Relaxed crystal structures

EuPS3 (P21/c), relaxed in r2SCAN:
{"group": "P2_1/c", "cell": {"a": 6.638, "b": 7.553, "c": 11.289, "beta": 124.31}, "sites": [["Eu", "4e", 0.2076, 0.1164, 0.2496], ["P", "4e", 0.1321, 0.6071, 0.0661], ["S", "4e", 0.0854, 0.1988, 0.9396], ["S", "4e", 0.281, 0.6875, 0.9598], ["S", "4e", 0.3693, 0.4993, 0.2608]]}

MgThS3 (Pnma), relaxed in r2SCAN:
{"group": "Pnma", "cell": {"a": 7.185, "b": 9.352, "c": 6.411}, "sites": [["Th", "4c", 0.1077, 0.25, 0.0419], ["Mg", "4b", 0, 0, 0.5], ["S", "4c", 0.4569, 0.25, 0.8592], ["S", "8d", 0.3203, 0.0641, 0.3275]]}
